Relaxed structures from a DFT study of Ti on Mo's site in free-standing monolayer 2H-MoS2

They can include metastable forms and reference structures, such as a clean host or a free molecule. Learned potentials proposed many of the starting structures, and made any amorphous part.

A slab (Mo35S72Ti, charge +1, net moment 1 μB), relaxed in HSE06:
108
Lattice="18.902 0 0 -9.451 16.3696 0 0 0 19" pbc="T T F"
S 9.451 1.82 7.95
S 12.595 1.821 7.949
S -1.582 4.585 7.942
S 1.583 4.585 7.942
S -3.154 7.283 7.949
S 3.154 7.283 7.95
S 6.303 7.274 7.95
S 12.599 7.274 7.949
S -4.719 9.995 7.95
S -1.573 10.004 7.949
S 1.574 10.004 7.949
S 4.72 9.995 7.95
S -6.271 12.707 7.946
S -3.137 12.724 7.95
S 0.001 12.728 7.949
S 3.138 12.724 7.949
S 6.273 12.707 7.946
S -4.688 15.446 7.944
S 4.69 15.447 7.943
S 1.567 15.459 7.949
S 3.147 1.821 7.965
S 6.307 1.821 7.951
S 15.756 1.822 7.963
S 0.001 1.858 7.973
S 4.732 4.549 7.952
S 7.878 4.548 7.951
S 11.024 4.548 7.951
S 14.171 4.55 7.951
S 0.001 7.288 7.951
S 9.451 7.272 7.951
S 7.875 9.996 7.951
S 11.027 9.996 7.951
S 9.452 12.731 7.962
S -7.839 15.441 7.974
S 7.842 15.442 7.973
S -1.566 15.458 7.95
Ti 0.001 0.006 9.5
Mo 6.316 0.001 9.5
Mo 9.452 0.002 9.5
Mo 12.587 0.001 9.499
Mo 4.731 2.729 9.501
Mo 7.879 2.729 9.5
Mo 11.023 2.729 9.499
Mo 14.171 2.729 9.499
Mo -1.588 2.798 9.5
Mo 1.588 2.798 9.5
Mo -3.157 5.468 9.5
Mo 0 5.471 9.5
Mo 3.157 5.468 9.5
Mo 6.304 5.459 9.5
Mo 9.451 5.456 9.5
Mo 12.599 5.459 9.5
Mo -1.577 8.19 9.5
Mo 1.578 8.191 9.5
Mo 4.728 8.183 9.5
Mo 7.876 8.181 9.5
Mo 11.026 8.181 9.5
Mo 14.175 8.183 9.5
Mo -6.293 10.898 9.5
Mo -3.145 10.908 9.5
Mo 0.001 10.912 9.5
Mo 3.146 10.908 9.5
Mo 6.294 10.898 9.5
Mo 9.451 10.909 9.5
Mo -7.829 13.602 9.5
Mo -4.708 13.632 9.5
Mo -1.568 13.638 9.5
Mo 1.569 13.639 9.499
Mo 4.709 13.632 9.499
Mo 7.83 13.603 9.499
Mo -6.241 16.341 9.501
Mo 6.244 16.341 9.499
S 3.147 1.821 11.036
S 9.451 1.82 11.05
S 12.595 1.821 11.049
S 15.755 1.821 11.035
S 0 1.858 11.027
S 4.732 4.55 11.049
S 7.878 4.548 11.049
S 11.025 4.548 11.048
S 14.171 4.55 11.048
S -3.154 7.283 11.05
S 0 7.288 11.049
S 9.451 7.272 11.049
S 12.599 7.274 11.05
S -4.719 9.995 11.05
S 7.875 9.997 11.049
S 11.027 9.996 11.049
S -3.136 12.724 11.05
S 3.138 12.724 11.049
S 9.451 12.731 11.038
S -7.839 15.441 11.027
S 7.841 15.442 11.025
S -1.565 15.458 11.05
S 1.567 15.459 11.049
S 6.308 1.821 11.05
S -1.582 4.585 11.058
S 1.582 4.585 11.058
S 3.154 7.283 11.05
S 6.303 7.274 11.05
S -1.573 10.004 11.051
S 1.574 10.004 11.051
S 4.72 9.995 11.05
S -6.271 12.706 11.054
S 0.001 12.729 11.05
S 6.273 12.707 11.053
S -4.688 15.446 11.057
S 4.69 15.447 11.055

A slab (Mo35S72Ti, net moment 2 μB), relaxed in HSE06:
108
Lattice="18.902 0 0 -9.451 16.3696 0 0 0 19" pbc="T T F"
S 3.159 1.823 7.948
S -1.576 4.581 7.945
S 0.003 7.285 7.95
S 3.151 7.28 7.949
S -1.573 10.005 7.95
S -6.271 12.713 7.945
S 6.271 12.709 7.941
S 4.692 15.446 7.942
S -1.571 15.458 7.949
S 6.306 1.819 7.953
S 9.451 1.82 7.952
S 12.599 1.82 7.953
S 15.758 1.814 7.966
S -0.007 1.852 7.961
S 7.878 4.548 7.951
S 11.026 4.547 7.953
S 14.175 4.55 7.951
S 1.583 4.558 7.954
S 4.729 4.551 7.953
S -3.151 7.282 7.951
S 6.301 7.274 7.952
S 9.451 7.275 7.953
S 12.601 7.275 7.951
S -4.719 9.999 7.951
S 1.573 10.003 7.95
S 4.719 9.996 7.951
S 7.876 10.001 7.953
S 11.028 10.001 7.951
S -3.14 12.729 7.95
S -0.001 12.73 7.95
S 3.138 12.725 7.951
S 9.45 12.74 7.967
S -7.851 15.437 7.961
S 7.851 15.445 7.977
S -4.711 15.461 7.954
S 1.565 15.458 7.951
Ti 0.03 0.017 9.5
Mo 3.172 0.015 9.5
Mo 9.449 0 9.5
Mo 1.598 2.739 9.5
Mo 4.729 2.73 9.5
Mo 7.879 2.73 9.5
Mo 11.025 2.728 9.5
Mo 14.176 2.732 9.5
Mo -1.569 2.787 9.5
Mo -3.155 5.466 9.5
Mo 0.001 5.472 9.5
Mo 3.155 5.468 9.5
Mo 6.304 5.457 9.5
Mo 9.452 5.457 9.5
Mo 12.601 5.458 9.5
Mo -4.725 8.185 9.5
Mo -1.573 8.19 9.5
Mo 1.577 8.188 9.5
Mo 4.724 8.183 9.5
Mo 7.875 8.184 9.5
Mo 11.028 8.184 9.5
Mo -6.294 10.903 9.5
Mo -3.144 10.911 9.5
Mo 0 10.913 9.5
Mo 3.145 10.908 9.5
Mo 6.291 10.903 9.5
Mo 9.454 10.91 9.5
Mo -7.821 13.616 9.5
Mo -4.712 13.634 9.5
Mo -1.571 13.641 9.5
Mo 1.568 13.639 9.5
Mo 4.71 13.632 9.5
Mo 7.821 13.6 9.5
Mo 6.238 16.343 9.5
Mo -3.138 16.367 9.5
Mo 3.137 16.366 9.5
S 6.306 1.819 11.047
S 9.451 1.82 11.048
S 12.599 1.82 11.047
S 15.758 1.814 11.034
S -0.007 1.852 11.039
S 7.878 4.548 11.048
S 11.026 4.547 11.047
S 14.175 4.55 11.049
S 1.583 4.558 11.046
S 4.728 4.551 11.047
S -3.151 7.282 11.048
S 0.003 7.285 11.05
S 6.301 7.274 11.048
S 9.451 7.275 11.047
S 12.601 7.275 11.048
S -4.719 9.999 11.048
S -1.573 10.005 11.05
S 1.573 10.003 11.05
S 4.719 9.996 11.049
S 7.876 10.001 11.047
S 11.028 10.001 11.049
S -3.14 12.729 11.05
S -0.001 12.73 11.05
S 3.138 12.724 11.049
S 9.45 12.74 11.033
S -7.85 15.437 11.039
S 7.851 15.445 11.023
S -4.711 15.461 11.046
S 1.565 15.458 11.049
S 3.159 1.823 11.052
S -1.576 4.581 11.055
S 3.151 7.28 11.05
S -6.271 12.713 11.055
S 6.271 12.709 11.059
S 4.692 15.446 11.058
S -1.571 15.458 11.05

A slab (Mo35S72Ti), relaxed in HSE06:
108
Lattice="18.902 0 0 -9.451 16.3696 0 0 0 19" pbc="T T F"
S 3.157 1.822 7.95
S -1.577 4.584 7.947
S 3.152 7.281 7.949
S -6.269 12.711 7.947
S 6.27 12.707 7.945
S 4.689 15.445 7.945
S -1.569 15.458 7.949
S 6.306 1.819 7.954
S 9.451 1.82 7.952
S 12.599 1.82 7.953
S 15.759 1.816 7.964
S -0.004 1.858 7.968
S 7.878 4.548 7.952
S 11.026 4.547 7.953
S 14.175 4.549 7.952
S 1.584 4.565 7.953
S 4.729 4.551 7.953
S -3.151 7.284 7.951
S 0.003 7.287 7.95
S 6.302 7.274 7.952
S 9.451 7.274 7.953
S 12.601 7.275 7.952
S -4.719 9.998 7.951
S -1.573 10.005 7.95
S 1.573 10.004 7.95
S 4.718 9.995 7.951
S 7.876 10.001 7.953
S 11.027 10 7.952
S -3.138 12.728 7.95
S -0.001 12.729 7.95
S 3.136 12.723 7.95
S 9.453 12.739 7.964
S -7.844 15.436 7.967
S 7.846 15.442 7.982
S -4.705 15.458 7.953
S 1.565 15.457 7.95
Ti 0.029 0.016 9.499
Mo 3.179 0.008 9.5
Mo 9.449 0 9.5
Mo 1.597 2.749 9.5
Mo 4.729 2.73 9.5
Mo 7.879 2.73 9.5
Mo 11.025 2.728 9.5
Mo 14.177 2.73 9.5
Mo -1.575 2.787 9.5
Mo -3.156 5.469 9.5
Mo 0.002 5.475 9.5
Mo 3.156 5.47 9.5
Mo 6.304 5.457 9.5
Mo 9.451 5.457 9.5
Mo 12.601 5.458 9.5
Mo -4.725 8.185 9.5
Mo -1.574 8.191 9.5
Mo 1.577 8.19 9.5
Mo 4.724 8.183 9.5
Mo 7.876 8.184 9.5
Mo 11.027 8.183 9.5
Mo -6.292 10.901 9.5
Mo -3.144 10.911 9.5
Mo 0 10.913 9.5
Mo 3.144 10.908 9.5
Mo 6.291 10.9 9.5
Mo 9.453 10.912 9.5
Mo -7.824 13.612 9.5
Mo -4.708 13.633 9.5
Mo -1.57 13.64 9.5
Mo 1.568 13.638 9.5
Mo 4.706 13.63 9.5
Mo 7.825 13.604 9.5
Mo 6.243 16.344 9.5
Mo -3.135 16.367 9.5
Mo 3.134 16.367 9.5
S 6.306 1.819 11.047
S 9.451 1.82 11.048
S 12.599 1.82 11.047
S 15.759 1.816 11.036
S -0.004 1.857 11.031
S 7.878 4.548 11.049
S 11.026 4.547 11.048
S 14.175 4.549 11.048
S 1.584 4.565 11.047
S 4.729 4.551 11.047
S -3.151 7.284 11.049
S 6.302 7.274 11.048
S 9.451 7.274 11.048
S 12.601 7.275 11.049
S -4.719 9.998 11.049
S 4.718 9.995 11.05
S 7.876 10.001 11.048
S 11.027 10.001 11.048
S 3.136 12.723 11.05
S 9.453 12.739 11.036
S -7.845 15.437 11.032
S 7.846 15.443 11.018
S -4.705 15.458 11.047
S 1.565 15.457 11.05
S 3.157 1.822 11.05
S -1.577 4.584 11.053
S 0.003 7.287 11.05
S 3.152 7.281 11.051
S -1.573 10.005 11.05
S 1.573 10.004 11.05
S -6.269 12.711 11.053
S -3.138 12.728 11.05
S -0.001 12.729 11.05
S 6.27 12.708 11.055
S 4.689 15.445 11.055
S -1.569 15.458 11.051

A slab (Mo35S72Ti, charge +2), relaxed in HSE06:
108
Lattice="18.902 0 0 -9.451 16.3696 0 0 0 19" pbc="T T F"
S 9.455 1.823 7.949
S 15.738 1.825 7.946
S 11.022 4.549 7.948
S 1.581 4.597 7.946
S 4.735 4.551 7.948
S -3.155 7.285 7.946
S 0 7.293 7.947
S 6.302 7.274 7.948
S 12.6 7.27 7.949
S -4.716 9.992 7.949
S -1.572 10.001 7.948
S 1.571 10.005 7.947
S 7.877 9.994 7.948
S -6.257 12.694 7.938
S 0.004 12.73 7.948
S 3.135 12.723 7.947
S 6.259 12.701 7.944
S -4.672 15.442 7.94
S -1.56 15.457 7.949
S 1.565 15.459 7.946
S 3.146 1.805 7.964
S 6.305 1.826 7.953
S 12.593 1.819 7.951
S 0.013 1.869 7.974
S 7.879 4.546 7.951
S -1.588 4.569 7.958
S 14.172 4.554 7.951
S 3.155 7.282 7.951
S 9.453 7.273 7.951
S 4.721 9.996 7.951
S 11.022 9.996 7.952
S -3.134 12.722 7.951
S 9.459 12.744 7.965
S -7.834 15.434 7.995
S 7.839 15.422 7.975
S 4.7 15.46 7.958
Mo 6.321 0.001 9.5
Mo 9.452 0.003 9.5
Mo 12.578 -0.002 9.5
Mo 15.73 0.011 9.5
Ti 18.864 0.021 9.499
Mo 4.719 2.731 9.5
Mo 7.882 2.727 9.5
Mo 11.025 2.734 9.5
Mo 14.172 2.731 9.5
Mo 17.309 2.74 9.5
Mo 1.573 2.804 9.5
Mo -3.161 5.477 9.5
Mo -0.001 5.481 9.5
Mo 3.166 5.463 9.5
Mo 6.304 5.46 9.5
Mo 9.451 5.457 9.5
Mo 12.595 5.454 9.5
Mo -1.576 8.187 9.5
Mo 1.575 8.194 9.5
Mo 4.729 8.183 9.5
Mo 7.874 8.18 9.5
Mo 11.031 8.18 9.5
Mo 14.174 8.182 9.5
Mo -3.142 10.905 9.5
Mo -0.001 10.913 9.5
Mo 3.142 10.908 9.5
Mo 6.303 10.896 9.5
Mo 9.446 10.918 9.5
Mo 12.609 10.895 9.5
Mo -7.797 13.586 9.5
Mo -4.709 13.632 9.5
Mo -1.565 13.638 9.5
Mo 1.572 13.641 9.5
Mo 4.704 13.63 9.5
Mo 7.804 13.602 9.5
Mo -6.216 16.333 9.5
S 3.146 1.805 11.036
S 6.305 1.825 11.048
S 12.593 1.819 11.049
S 0.013 1.869 11.025
S -1.588 4.568 11.042
S 14.172 4.554 11.05
S 3.155 7.282 11.05
S 9.453 7.273 11.05
S 4.721 9.996 11.05
S 11.022 9.996 11.048
S -3.135 12.723 11.05
S 9.459 12.745 11.034
S -7.835 15.435 11.004
S 7.84 15.422 11.024
S 4.7 15.46 11.042
S 9.455 1.823 11.052
S 15.738 1.825 11.054
S 7.879 4.546 11.05
S 11.022 4.549 11.053
S 1.58 4.596 11.054
S 4.735 4.551 11.052
S -3.155 7.284 11.054
S 0 7.293 11.054
S 6.302 7.274 11.053
S 12.6 7.27 11.052
S -4.716 9.992 11.052
S -1.572 10.001 11.053
S 1.571 10.005 11.054
S 7.877 9.994 11.052
S -6.257 12.694 11.062
S 0.004 12.73 11.053
S 3.135 12.723 11.054
S 6.259 12.702 11.056
S -4.672 15.442 11.06
S -1.56 15.457 11.052
S 1.565 15.459 11.055

A slab (Mo35S72Ti, charge -1, net moment 1 μB), relaxed in r2SCAN+rVV10:
108
Lattice="19.0338 0 0 -9.5169 16.4837 0 0 0 19" pbc="T T F"
S 3.169 1.828 7.95
S 6.346 1.829 7.946
S 9.518 1.83 7.945
S 12.69 1.829 7.946
S -1.588 4.603 7.943
S 1.59 4.602 7.944
S 4.758 4.579 7.946
S 7.931 4.578 7.946
S 11.104 4.578 7.946
S 14.278 4.579 7.946
S -3.171 7.333 7.943
S 0.001 7.338 7.942
S 3.173 7.333 7.943
S 6.345 7.326 7.946
S 9.518 7.326 7.946
S 12.691 7.326 7.945
S -4.751 10.069 7.942
S -1.582 10.074 7.942
S 1.585 10.074 7.942
S 4.753 10.069 7.943
S 7.93 10.073 7.946
S 11.105 10.073 7.946
S -6.325 12.806 7.943
S -3.16 12.814 7.942
S 0.001 12.817 7.942
S 3.163 12.813 7.942
S 6.327 12.805 7.944
S 9.518 12.825 7.95
S -4.736 15.558 7.944
S -1.579 15.563 7.942
S 1.581 15.563 7.943
S 4.737 15.558 7.943
S 15.868 1.827 7.951
S 0.001 1.861 7.963
S -7.904 15.552 7.963
S 7.906 15.552 7.963
Ti 0.001 -0.001 9.5
Mo 4.758 2.746 9.501
Mo 7.932 2.746 9.501
Mo 11.104 2.746 9.5
Mo 14.279 2.745 9.5
Mo -1.591 2.781 9.5
Mo 1.594 2.78 9.5
Mo -3.174 5.508 9.5
Mo 0.001 5.514 9.5
Mo 3.175 5.508 9.5
Mo 6.345 5.494 9.501
Mo 9.518 5.494 9.501
Mo 12.691 5.494 9.501
Mo -4.755 8.243 9.5
Mo -1.584 8.248 9.5
Mo 1.587 8.248 9.5
Mo 4.757 8.243 9.5
Mo 7.931 8.241 9.501
Mo 11.105 8.241 9.501
Mo -6.333 10.98 9.5
Mo -3.165 10.985 9.5
Mo 0.001 10.988 9.5
Mo 3.167 10.986 9.5
Mo 6.334 10.979 9.5
Mo 9.518 10.99 9.501
Mo -7.904 13.713 9.5
Mo -4.74 13.726 9.5
Mo -1.579 13.732 9.5
Mo 1.582 13.732 9.5
Mo 4.742 13.726 9.5
Mo 7.906 13.713 9.5
Mo -6.311 16.472 9.5
Mo -3.158 16.478 9.5
Mo 0.001 16.48 9.5
Mo 3.16 16.478 9.5
Mo 6.313 16.47 9.5
S 15.868 1.827 11.049
S 0.001 1.861 11.037
S -7.904 15.552 11.038
S 7.906 15.552 11.037
S 3.169 1.828 11.051
S 6.346 1.829 11.054
S 9.518 1.83 11.055
S 12.69 1.829 11.054
S -1.588 4.603 11.057
S 1.59 4.602 11.057
S 4.758 4.579 11.055
S 7.931 4.578 11.056
S 11.104 4.578 11.055
S 14.278 4.579 11.055
S -3.171 7.333 11.058
S 0.001 7.338 11.058
S 3.173 7.333 11.058
S 6.345 7.326 11.055
S 9.518 7.326 11.056
S 12.691 7.326 11.055
S -4.751 10.069 11.058
S -1.582 10.074 11.058
S 1.585 10.074 11.058
S 4.753 10.069 11.058
S 7.93 10.073 11.055
S 11.106 10.073 11.054
S -6.324 12.806 11.057
S -3.16 12.814 11.058
S 0.001 12.817 11.058
S 3.163 12.814 11.058
S 6.326 12.805 11.056
S 9.518 12.825 11.051
S -4.735 15.558 11.057
S -1.579 15.563 11.058
S 1.581 15.563 11.057
S 4.737 15.558 11.057

A slab (Mo35S72Ti, charge -1, net moment 1 μB), relaxed in HSE06:
108
Lattice="18.902 0 0 -9.451 16.3696 0 0 0 19" pbc="T T F"
S -1.575 4.581 7.947
S 3.15 7.283 7.95
S 4.719 10 7.95
S 4.696 15.443 7.947
S -0.001 1.85 7.972
S 3.153 1.818 7.954
S 6.303 1.818 7.954
S 9.451 1.818 7.953
S 12.603 1.817 7.953
S 15.765 1.811 7.967
S 7.876 4.547 7.953
S 11.027 4.546 7.954
S 14.179 4.546 7.953
S 1.581 4.565 7.951
S 4.726 4.55 7.954
S -3.151 7.285 7.952
S 0.002 7.288 7.95
S 6.3 7.276 7.953
S 9.451 7.275 7.953
S 12.602 7.275 7.953
S -4.721 10.003 7.951
S -1.574 10.006 7.95
S 1.572 10.005 7.95
S 7.873 10.002 7.954
S 11.028 10.002 7.954
S -6.291 12.723 7.952
S -3.146 12.729 7.951
S -0.002 12.73 7.95
S 3.14 12.724 7.95
S 6.288 12.717 7.951
S 9.453 12.73 7.955
S -7.855 15.448 7.954
S 7.848 15.445 7.972
S -4.713 15.456 7.952
S -1.572 15.457 7.951
S 1.567 15.456 7.952
Mo 3.177 0.004 9.5
Mo 4.727 2.73 9.5
Mo 7.878 2.728 9.5
Mo 11.027 2.726 9.5
Mo 14.18 2.726 9.5
Mo -1.57 2.783 9.5
Mo 1.591 2.753 9.5
Mo -3.153 5.47 9.5
Mo 0.002 5.477 9.5
Mo 3.153 5.471 9.5
Mo 6.302 5.458 9.5
Mo 9.452 5.456 9.5
Mo 12.603 5.456 9.5
Mo -4.725 8.188 9.5
Mo -1.574 8.192 9.5
Mo 1.576 8.192 9.5
Mo 4.723 8.186 9.5
Mo 7.875 8.183 9.5
Mo 11.027 8.183 9.5
Mo -6.292 10.907 9.5
Mo -3.147 10.912 9.5
Mo -0.001 10.914 9.5
Mo 3.144 10.909 9.5
Mo 6.289 10.904 9.5
Mo 9.45 10.91 9.5
Mo -4.716 13.636 9.5
Mo -1.572 13.639 9.5
Mo 1.569 13.636 9.5
Mo 4.709 13.629 9.5
Mo 7.863 13.615 9.5
Mo 11.036 13.616 9.5
Ti -9.416 16.349 9.501
Mo 6.256 16.337 9.5
Mo -3.141 16.365 9.5
Mo -0.002 16.367 9.5
Mo 3.137 16.365 9.5
S 3.154 1.819 11.046
S 6.303 1.818 11.046
S 9.451 1.818 11.047
S 12.603 1.817 11.047
S 15.765 1.811 11.034
S -0.001 1.851 11.029
S 7.876 4.547 11.047
S 11.027 4.546 11.046
S 14.179 4.547 11.047
S 1.582 4.566 11.049
S 4.726 4.551 11.046
S -3.151 7.285 11.048
S 0.002 7.289 11.049
S 3.15 7.283 11.049
S 6.3 7.276 11.046
S 9.451 7.275 11.047
S 12.602 7.275 11.047
S -4.721 10.003 11.049
S -1.574 10.006 11.049
S 1.572 10.005 11.049
S 4.719 10 11.05
S 7.873 10.002 11.046
S 11.028 10.002 11.046
S -6.291 12.723 11.048
S -3.146 12.729 11.048
S -0.002 12.729 11.049
S 3.14 12.723 11.05
S 6.288 12.717 11.049
S 9.453 12.729 11.046
S -7.854 15.448 11.047
S 7.848 15.445 11.029
S -4.713 15.456 11.048
S -1.572 15.457 11.049
S 1.567 15.456 11.048
S -1.575 4.582 11.053
S 4.696 15.442 11.053

A slab (Mo35S72Ti, charge -2), relaxed in r2SCAN+rVV10:
108
Lattice="19.0338 0 0 -9.5169 16.4837 0 0 0 19" pbc="T T F"
S 0 1.841 7.947
S 3.168 1.828 7.949
S 6.343 1.826 7.947
S 9.517 1.828 7.946
S 12.692 1.826 7.947
S 15.867 1.828 7.95
S -1.585 4.589 7.941
S 1.585 4.589 7.941
S 4.754 4.579 7.946
S 7.929 4.577 7.946
S 11.105 4.577 7.946
S 14.28 4.579 7.946
S -3.169 7.331 7.943
S 0 7.333 7.943
S 3.169 7.33 7.943
S 6.342 7.327 7.946
S 9.517 7.328 7.946
S 12.692 7.327 7.946
S -4.752 10.073 7.943
S -1.583 10.074 7.943
S 1.584 10.074 7.943
S 4.753 10.073 7.943
S 7.928 10.077 7.947
S 11.106 10.077 7.947
S -6.334 12.816 7.942
S -3.166 12.816 7.943
S 0 12.817 7.943
S 3.167 12.817 7.943
S 6.335 12.816 7.942
S 9.518 12.826 7.949
S -7.922 15.562 7.948
S -4.749 15.561 7.941
S -1.583 15.562 7.943
S 1.584 15.562 7.943
S 4.75 15.561 7.942
S 7.923 15.563 7.948
Ti 0 0 9.499
Mo 4.757 2.745 9.5
Mo 7.931 2.744 9.5
Mo 11.104 2.744 9.5
Mo 14.278 2.746 9.5
Mo -1.593 2.768 9.5
Mo 1.594 2.768 9.499
Mo -3.168 5.505 9.5
Mo 0 5.506 9.5
Mo 3.168 5.504 9.5
Mo 6.342 5.495 9.5
Mo 9.517 5.494 9.5
Mo 12.692 5.495 9.5
Mo -4.754 8.244 9.5
Mo -1.584 8.247 9.5
Mo 1.584 8.247 9.5
Mo 4.754 8.244 9.5
Mo 7.929 8.243 9.5
Mo 11.105 8.243 9.5
Mo -6.333 10.987 9.5
Mo -3.166 10.987 9.5
Mo 0.001 10.989 9.5
Mo 3.167 10.987 9.5
Mo 6.333 10.987 9.5
Mo 9.517 10.991 9.5
Mo -7.915 13.719 9.5
Mo -4.747 13.73 9.5
Mo -1.581 13.731 9.5
Mo 1.582 13.731 9.5
Mo 4.748 13.73 9.5
Mo 7.917 13.718 9.5
Mo -6.322 16.478 9.5
Mo -3.165 16.474 9.5
Mo 0 16.478 9.5
Mo 3.166 16.474 9.5
Mo 6.322 16.478 9.5
S 3.167 1.828 11.05
S 0 1.84 11.051
S 6.343 1.827 11.053
S 9.517 1.828 11.054
S 12.692 1.827 11.053
S 15.867 1.828 11.05
S -1.585 4.589 11.058
S 1.585 4.589 11.058
S 4.754 4.578 11.053
S 7.929 4.577 11.053
S 11.105 4.577 11.053
S 14.28 4.579 11.053
S -3.169 7.331 11.056
S 0 7.332 11.056
S 3.169 7.33 11.056
S 6.342 7.327 11.054
S 9.517 7.328 11.053
S 12.692 7.327 11.054
S -4.752 10.073 11.056
S -1.583 10.074 11.057
S 1.584 10.074 11.057
S 4.753 10.073 11.057
S 7.928 10.077 11.053
S 11.106 10.077 11.053
S -6.334 12.816 11.058
S -3.166 12.816 11.057
S 0.001 12.817 11.057
S 3.167 12.816 11.057
S 6.336 12.816 11.058
S 9.517 12.826 11.051
S -7.922 15.563 11.052
S -4.75 15.561 11.058
S -1.583 15.562 11.057
S 1.583 15.562 11.056
S 4.75 15.561 11.059
S 7.924 15.562 11.052

A slab (Mo35S72Ti, charge -2), relaxed in HSE06:
108
Lattice="18.902 0 0 -9.451 16.3696 0 0 0 19" pbc="T T F"
S -1.574 4.557 7.95
S 1.574 4.557 7.95
S 6.292 12.727 7.95
S 4.717 15.454 7.95
S 0 1.828 7.955
S 3.147 1.816 7.958
S 6.3 1.815 7.955
S 9.451 1.816 7.954
S 12.603 1.815 7.955
S 15.755 1.816 7.958
S 4.721 4.548 7.955
S 7.874 4.546 7.954
S 11.028 4.546 7.954
S 14.181 4.548 7.954
S -3.148 7.28 7.951
S 0 7.281 7.952
S 3.147 7.28 7.952
S 6.298 7.276 7.954
S 9.451 7.277 7.954
S 12.604 7.277 7.954
S -4.72 10.004 7.952
S -1.573 10.005 7.951
S 1.573 10.005 7.951
S 4.72 10.003 7.952
S 7.873 10.006 7.955
S 11.029 10.007 7.955
S -6.291 12.727 7.95
S -3.145 12.729 7.952
S 0 12.729 7.951
S 3.145 12.729 7.952
S 9.451 12.736 7.958
S -7.866 15.455 7.955
S -4.717 15.454 7.95
S -1.572 15.455 7.952
S 1.572 15.455 7.951
S 7.868 15.455 7.955
Ti 0.001 -0.001 9.5
Mo -1.585 2.75 9.5
Mo 1.586 2.749 9.5
Mo 4.726 2.728 9.5
Mo 7.876 2.726 9.5
Mo 11.026 2.726 9.5
Mo 14.177 2.728 9.5
Mo -3.147 5.467 9.5
Mo 0 5.467 9.5
Mo 3.147 5.466 9.5
Mo 6.299 5.457 9.5
Mo 9.451 5.456 9.5
Mo 12.603 5.458 9.5
Mo -4.721 8.187 9.5
Mo -1.574 8.19 9.5
Mo 1.574 8.19 9.5
Mo 4.721 8.187 9.5
Mo 7.874 8.186 9.5
Mo 11.028 8.186 9.5
Mo -6.29 10.911 9.5
Mo -3.145 10.911 9.5
Mo 0 10.913 9.5
Mo 3.145 10.911 9.5
Mo 6.29 10.911 9.5
Mo 9.451 10.913 9.5
Mo -7.862 13.622 9.5
Mo -4.715 13.635 9.5
Mo -1.571 13.637 9.5
Mo 1.571 13.637 9.5
Mo 4.716 13.636 9.5
Mo 7.862 13.621 9.5
Mo -6.276 16.367 9.5
Mo -3.143 16.361 9.5
Mo 0 16.365 9.5
Mo 3.143 16.361 9.5
Mo 6.277 16.367 9.5
S 0 1.828 11.044
S 3.147 1.816 11.042
S 6.3 1.815 11.045
S 9.451 1.816 11.046
S 12.603 1.815 11.045
S 15.756 1.817 11.042
S 4.721 4.548 11.045
S 7.874 4.546 11.045
S 11.028 4.546 11.045
S 14.181 4.548 11.045
S -1.575 4.557 11.05
S 1.574 4.557 11.05
S -3.148 7.28 11.048
S 0 7.281 11.048
S 3.147 7.28 11.048
S 6.298 7.276 11.046
S 9.451 7.277 11.045
S 12.604 7.277 11.046
S -4.72 10.003 11.048
S -1.573 10.005 11.048
S 1.573 10.005 11.049
S 4.72 10.003 11.048
S 7.873 10.006 11.045
S 11.029 10.006 11.045
S -3.145 12.728 11.048
S 0 12.729 11.048
S 3.145 12.729 11.048
S 6.292 12.727 11.05
S 9.451 12.736 11.042
S -7.867 15.455 11.045
S -1.572 15.455 11.048
S 1.572 15.455 11.048
S 4.717 15.454 11.05
S 7.868 15.455 11.045
S -6.291 12.727 11.05
S -4.717 15.454 11.05
